Relaxed crystal structures

AgMnSbO4F2 (Immm), relaxed in r2SCAN+U+rVV10:
{"group": "Immm", "cell": {"a": 5.881, "b": 5.845, "c": 8.164}, "sites": [["Ag", "2a", 0, 0, 0], ["Mn", "2b", 0, 0.5, 0.5], ["Sb", "2d", 0.5, 0, 0.5], ["O", "8n", 0.2253, 0.2512, 0], ["F", "4j", 0.5, 0, 0.2576]]}

AgMnSbO4F2 (P21/c), relaxed in r2SCAN+U+rVV10:
{"group": "P2_1/c", "cell": {"a": 5.108, "b": 15.091, "c": 5.601, "beta": 89.59}, "sites": [["Ag", "4e", 0.7227, -0.0005, 0.2134], ["Mn", "4e", 0.2583, 0.1772, 0.3324], ["Sb", "4e", 0.7629, 0.1749, 0.6113], ["F", "4e", 0.3744, 0.1072, 0.0896], ["F", "4e", 0.8637, 0.0928, 0.8578], ["O", "4e", 0.9662, 0.1088, 0.3721], ["O", "4e", 0.4455, 0.1081, 0.549], ["O", "4e", 0.0951, 0.2562, 0.0968], ["O", "4e", 0.593, 0.253, 0.8472]]}

AgMnSbO4F2 (P21/c), relaxed in r2SCAN+U+rVV10:
{"group": "P2_1/n", "cell": {"a": 4.501, "b": 4.798, "c": 19.351, "beta": 102.39}, "sites": [["Ag", "4e", 0.4002, 0.379, 0.2286], ["Mn", "4e", 0.0392, 0.2498, 0.0444], ["Sb", "4e", 0.5956, 0.7546, 0.0997], ["O", "4e", 0.2611, 0.9301, 0.0305], ["O", "4e", 0.7956, 0.5708, 0.0304], ["O", "4e", 0.3447, 0.4257, 0.1093], ["O", "4e", 0.8643, 0.0768, 0.1106], ["F", "4e", 0.4511, 0.9008, 0.1816], ["F", "4e", 0.8852, 0.5812, 0.1789]]}

AgMnSbO4F2 (P21/c), relaxed in r2SCAN+U+rVV10:
{"group": "P2_1/c", "cell": {"a": 5.944, "b": 4.674, "c": 15.919, "beta": 101.01}, "sites": [["Ag", "4e", 0.237, 0.0073, -0.0001], ["Mn", "4e", 0.0868, 0.3994, 0.1772], ["Sb", "4e", 0.5908, 0.4024, 0.1751], ["F", "4e", 0.0475, 0.665, 0.093], ["F", "4e", 0.5385, 0.6823, 0.0839], ["O", "4e", 0.3033, 0.2114, 0.125], ["O", "4e", 0.8225, 0.2114, 0.1233], ["O", "4e", 0.3656, 0.5983, 0.234], ["O", "4e", 0.8686, 0.6065, 0.2332]]}

AgMnSbO4F2 (P21/c), relaxed in r2SCAN+U+rVV10:
{"group": "P2_1/c", "cell": {"a": 5.34, "b": 4.618, "c": 16.664, "beta": 89.64}, "sites": [["Ag", "4e", 0.7371, 0.1385, 0.001], ["Mn", "4e", 0.5961, 0.757, 0.1745], ["Sb", "4e", 0.0987, 0.2315, 0.1726], ["F", "4e", 0.6149, 0.56, 0.0809], ["F", "4e", 0.1179, 0.422, 0.0706], ["O", "4e", 0.8069, 1.0352, 0.1303], ["O", "4e", 0.3205, 0.9341, 0.1311], ["O", "4e", 0.8881, 0.5554, 0.217], ["O", "4e", 0.3874, 0.4414, 0.2222]]}

AgMnSbO4F2 (P-1), relaxed in r2SCAN+U+rVV10:
{"group": "P-1", "cell": {"a": 5.359, "b": 4.604, "c": 9.042, "alpha": 105.26, "beta": 106.89, "gamma": 89.47}, "sites": [["Ag", "2i", 0.7366, 0.1369, 0.0006], ["Mn", "2i", 0.7746, 0.9349, 0.3491], ["Sb", "2i", 0.2639, 0.4074, 0.3457], ["F", "2i", 0.6996, 0.6433, 0.1615], ["F", "2i", 0.1843, 0.4994, 0.1431], ["O", "2i", 0.9359, 0.1653, 0.2594], ["O", "2i", 0.4542, 0.073, 0.2618], ["O", "2i", 0.1053, 0.7783, 0.4422], ["O", "2i", 0.6053, 0.6678, 0.4369]]}

AgMnSbO4F2 (P-1), relaxed in r2SCAN+U+rVV10:
{"group": "P-1", "cell": {"a": 5.377, "b": 4.586, "c": 16.643, "alpha": 90.12, "beta": 90.06, "gamma": 89.96}, "sites": [["Sb", "1a", 0, 0, 0], ["Sb", "1e", 0.5, 0.5, 0], ["F", "2i", 1.0011, 0.2078, 0.1009], ["F", "2i", 0.5001, 0.2936, 0.1008], ["O", "2i", 0.7627, 0.7338, 0.049], ["O", "2i", 0.2625, 0.767, 0.0488], ["Ag", "2i", 0.332, 0.8751, 0.1806], ["Ag", "2i", 0.8446, 0.6262, 0.18], ["Mn", "2i", 0.1938, 0.5115, 0.354], ["Sb", "2i", 0.6904, 0.9898, 0.3519], ["F", "2i", 0.2115, 0.3164, 0.2588], ["F", "2i", 0.7093, 0.1787, 0.2492], ["O", "2i", 0.3997, 0.793, 0.3094], ["O", "2i", 0.9146, 0.6907, 0.3104], ["O", "2i", 0.4859, 0.3176, 0.3975], ["O", "2i", 0.985, 0.1943, 0.3996], ["Mn", "1b", 0, 0, 0.5], ["Mn", "1h", 0.5, 0.5, 0.5], ["O", "2i", 0.7103, 0.8063, 0.4605], ["O", "2i", 0.2138, 0.6946, 0.456]]}

AgMnSbO4F2 (P-1), relaxed in r2SCAN+U+rVV10:
{"group": "P-1", "cell": {"a": 5.377, "b": 4.567, "c": 33.34, "alpha": 90.07, "beta": 90.11, "gamma": 89.94}, "sites": [["Sb", "1a", 0, 0, 0], ["Sb", "1e", 0.5, 0.5, 0], ["F", "2i", 0.0032, 0.2087, 0.0504], ["F", "2i", 0.5036, 0.2921, 0.0504], ["O", "2i", 0.7559, 0.743, 0.0245], ["O", "2i", 0.2559, 0.7574, 0.0245], ["Ag", "2i", 0.3468, 0.8687, 0.0898], ["Ag", "2i", 0.8466, 0.6333, 0.0898], ["F", "2i", 0.1909, 0.2935, 0.1291], ["F", "2i", 0.6907, 0.2099, 0.1292], ["O", "2i", 0.4363, 0.761, 0.1552], ["O", "2i", 0.9362, 0.7429, 0.1551], ["Sb", "2i", 0.1934, 0.5016, 0.1795], ["Sb", "2i", 0.6934, 0.0022, 0.1797], ["O", "2i", 0.9513, 0.2427, 0.2042], ["O", "2i", 0.4509, 0.262, 0.2042], ["F", "2i", 0.1972, 0.7114, 0.2299], ["F", "2i", 0.6967, 0.7936, 0.23], ["Ag", "2i", 0.5264, 0.3778, 0.2699], ["Ag", "2i", 0.0382, 0.1276, 0.2696], ["F", "2i", 0.4067, 0.8167, 0.3093], ["F", "2i", 0.9044, 0.68, 0.3046], ["O", "2i", 0.5948, 0.2934, 0.3345], ["O", "2i", 0.1103, 0.19, 0.335], ["Mn", "2i", 0.3891, 0.0112, 0.3567], ["Sb", "2i", 0.886, 0.4892, 0.3558], ["O", "2i", 0.6805, 0.8172, 0.3786], ["O", "2i", 0.1822, 0.6936, 0.3796], ["O", "2i", 0.9067, 0.3069, 0.41], ["O", "2i", 0.4085, 0.1951, 0.4081], ["Mn", "2i", 0.2005, 0.5009, 0.4297], ["Mn", "2i", 0.694, 0.0007, 0.4297], ["O", "2i", 0.486, 0.6886, 0.4499], ["O", "2i", 0.9848, 0.8111, 0.4502], ["O", "2i", 0.2105, 0.3125, 0.4794], ["O", "2i", 0.7075, 0.186, 0.4797], ["Mn", "1b", 0, 0, 0.5], ["Mn", "1h", 0.5, 0.5, 0.5]]}

AgSbO2F2 (C2/c), relaxed in r2SCAN+U+rVV10:
{"group": "C2/c", "cell": {"a": 11.973, "b": 4.762, "c": 5.425, "beta": 100.84}, "sites": [["Ag", "4e", 0, 0.3712, 0.25], ["Sb", "4c", 0.25, 0.25, 0], ["F", "8f", 0.3966, 0.4309, 0.0719], ["O", "8f", 0.3125, 0.9637, 0.2477]]}

AgMnSbO4F2 (P-1), relaxed in r2SCAN+U+rVV10:
{"group": "P-1", "cell": {"a": 5.4, "b": 4.873, "c": 32.413, "alpha": 91.04, "beta": 96.89, "gamma": 89.7}, "sites": [["Sb", "1a", 0, 0, 0], ["Sb", "1e", 0.5, 0.5, 0], ["F", "2i", 0.0244, 0.1773, 0.0539], ["F", "2i", 0.5263, 0.3346, 0.0538], ["O", "2i", 0.7988, 0.7113, 0.0218], ["O", "2i", 0.2988, 0.7937, 0.0221], ["Ag", "2i", 0.4184, 0.8979, 0.0908], ["Ag", "2i", 0.9183, 0.6255, 0.0907], ["F", "2i", 0.3215, 0.3551, 0.1265], ["F", "2i", 0.8173, 0.1793, 0.1268], ["O", "2i", 0.5338, 0.8209, 0.1602], ["O", "2i", 1.0336, 0.7183, 0.1602], ["Sb", "2i", 0.3414, 0.5223, 0.1811], ["Sb", "2i", 0.8392, 1.0225, 0.1813], ["O", "2i", 0.1482, 0.2207, 0.201], ["O", "2i", 0.6463, 0.325, 0.203], ["F", "2i", 0.3573, 0.6849, 0.2363], ["F", "2i", 0.857, 0.8668, 0.236], ["Ag", "2i", 0.7739, 0.4299, 0.2736], ["Ag", "2i", 0.2725, 1.1434, 0.2681], ["F", "2i", 0.715, 0.028, 0.3206], ["F", "2i", 0.5006, 0.5304, 0.3287], ["O", "2i", 1.2257, 0.1041, 0.3319], ["O", "2i", 0.0244, 0.5833, 0.3295], ["Mn", "2i", 0.2848, 0.4164, 0.3626], ["Sb", "2i", 0.9806, 0.9141, 0.3611], ["O", "2i", 0.2787, 0.7486, 0.3964], ["O", "2i", 1.0301, 0.259, 0.3938], ["O", "2i", 0.5425, 0.2431, 0.399], ["O", "2i", 0.7642, 0.7463, 0.3989], ["Mn", "2i", 0.8115, 0.4196, 0.4289], ["Mn", "2i", 0.5266, 0.929, 0.4312], ["O", "2i", 0.6097, 0.6119, 0.4641], ["O", "2i", 0.3332, 0.0778, 0.4648], ["O", "2i", 0.836, 0.0943, 0.4644], ["O", "2i", 0.0718, 0.5595, 0.4671], ["Mn", "2i", 0.1411, 0.2426, 0.4972]]}

AgMnSbO4F2 (P-1), relaxed in r2SCAN+U+rVV10:
{"group": "P-1", "cell": {"a": 5.372, "b": 4.877, "c": 31.839, "alpha": 85.64, "beta": 92.53, "gamma": 89.99}, "sites": [["Sb", "1a", 0, 0, 0], ["Sb", "1e", 0.5, 0.5, 0], ["F", "2i", -0.0005, 0.1433, 0.0547], ["F", "2i", 0.4996, 0.3022, 0.0547], ["O", "2i", 0.7912, 0.6952, 0.0222], ["O", "2i", 0.2912, 0.7827, 0.0223], ["Ag", "2i", 0.3757, 0.8415, 0.0924], ["Ag", "2i", 0.8755, 0.5671, 0.0923], ["F", "2i", 0.2629, 0.2784, 0.1282], ["F", "2i", 0.7629, 0.0953, 0.1283], ["O", "2i", 0.456, 0.7252, 0.1633], ["O", "2i", 0.9557, 0.6134, 0.1631], ["Sb", "2i", 0.2562, 0.4074, 0.1839], ["Sb", "2i", 0.7578, 0.9107, 0.184], ["O", "2i", 0.059, 0.0913, 0.2049], ["O", "2i", 0.5581, 0.206, 0.2046], ["F", "2i", 0.2489, 0.5292, 0.2405], ["F", "2i", 0.7483, 0.7304, 0.2401], ["Ag", "2i", 0.664, 0.2786, 0.2736], ["Ag", "2i", 0.1804, 0.9441, 0.2762], ["F", "2i", 0.3556, 0.2103, 0.3306], ["F", "2i", 0.5623, 0.7165, 0.3234], ["O", "2i", 0.8773, 0.1537, 0.3313], ["O", "2i", 0.0659, 0.6335, 0.332], ["Mn", "2i", 0.1204, 0.3173, 0.3645], ["Sb", "2i", 0.8158, 0.8108, 0.3637], ["O", "2i", 0.0993, 0.966, 0.398], ["O", "2i", 0.8543, 0.4538, 0.397], ["O", "2i", 0.3679, 0.479, 0.4017], ["O", "2i", 0.5831, 0.9737, 0.4019], ["Mn", "2i", 0.6217, 0.2864, 0.4342], ["Mn", "2i", 0.3388, 0.7834, 0.4339], ["O", "2i", 0.6079, 0.5977, 0.4649], ["O", "2i", 0.3747, 0.0998, 0.4649], ["O", "2i", 0.8762, 0.0939, 0.4689], ["O", "2i", 0.1055, 0.594, 0.4685], ["Mn", "2i", 0.1398, 0.2497, 0.4999]]}

AgMnSbO4F2 (P-1), relaxed in r2SCAN+U+rVV10:
{"group": "P-1", "cell": {"a": 5.619, "b": 5.068, "c": 8.616, "alpha": 90.04, "beta": 90.59, "gamma": 91.14}, "sites": [["Ag", "2i", 0.4967, 0.2552, 0.3453], ["Mn", "2i", 0.9974, 0.25, 0.0864], ["Sb", "2i", -0.0055, 0.7501, 0.2629], ["O", "2i", 0.1724, 0.579, 0.086], ["O", "2i", 0.8242, 0.9207, 0.0802], ["O", "2i", 0.1699, 0.0817, 0.2436], ["O", "2i", 0.8182, 0.4197, 0.2375], ["F", "2i", 0.2153, 0.6326, 0.419], ["F", "2i", 0.7688, 0.8661, 0.4136]]}

AgMnSbO4F2 (P21/c), relaxed in r2SCAN+U:
{"group": "P2_1/c", "cell": {"a": 5.364, "b": 4.636, "c": 16.748, "beta": 89.99}, "sites": [["Ag", "4e", 0.736, 0.1415, 0.001], ["Mn", "4e", 0.5956, 0.7582, 0.1747], ["Sb", "4e", 0.098, 0.2304, 0.1731], ["F", "4e", 0.6118, 0.5608, 0.0816], ["F", "4e", 0.1147, 0.4214, 0.0717], ["O", "4e", 0.8071, 0.0337, 0.1306], ["O", "4e", 0.3207, 0.9363, 0.1314], ["O", "4e", 0.8868, 0.5538, 0.2172], ["O", "4e", 0.3856, 0.4419, 0.2225]]}

AgMnSbO4F2 (P21/c), relaxed in r2SCAN+U:
{"group": "P2_1/c", "cell": {"a": 5.121, "b": 15.195, "c": 5.64, "beta": 89.59}, "sites": [["Ag", "4e", 0.7246, 0.9992, 0.212], ["Mn", "4e", 0.2517, 0.1774, 0.3341], ["Sb", "4e", 0.7562, 0.1758, 0.6108], ["F", "4e", 0.3679, 0.107, 0.0948], ["F", "4e", 0.8572, 0.0937, 0.8544], ["O", "4e", 0.9591, 0.1101, 0.3732], ["O", "4e", 0.4387, 0.1095, 0.5507], ["O", "4e", 0.0885, 0.256, 0.0973], ["O", "4e", 0.5867, 0.2529, 0.8473]]}

AgMnSbO4F2 (P21/c), relaxed in r2SCAN+U+rVV10:
{"group": "P2_1/c", "cell": {"a": 4.966, "b": 15.259, "c": 11.535, "beta": 90.3}, "sites": [["Ag", "4e", 0.2442, 0.0183, 0.3099], ["Ag", "4e", 0.2529, 0.5228, 0.5552], ["Mn", "4e", 0.2223, 0.1779, 0.0652], ["Mn", "4e", 0.2751, 0.6723, 0.313], ["Sb", "4e", 0.2299, 0.1834, 0.8045], ["Sb", "4e", 0.2683, 0.6764, 0.0508], ["O", "4e", 0.0313, 0.1079, 0.1644], ["O", "4e", 0.1085, 0.1144, 0.936], ["O", "4e", 0.0992, 0.7424, 0.1869], ["O", "4e", 0.1103, 0.747, 0.4321], ["O", "4e", 0.3936, 0.2456, 0.1842], ["O", "4e", 0.4, 0.2482, 0.9402], ["O", "4e", 0.3918, 0.6099, 0.1853], ["O", "4e", 0.4766, 0.6084, 0.4165], ["F", "4e", 0.0443, 0.1034, 0.4619], ["F", "4e", 0.0624, 0.1031, 0.7002], ["F", "4e", 0.4371, 0.5988, 0.945], ["F", "4e", 0.4543, 0.61, 0.7056]]}
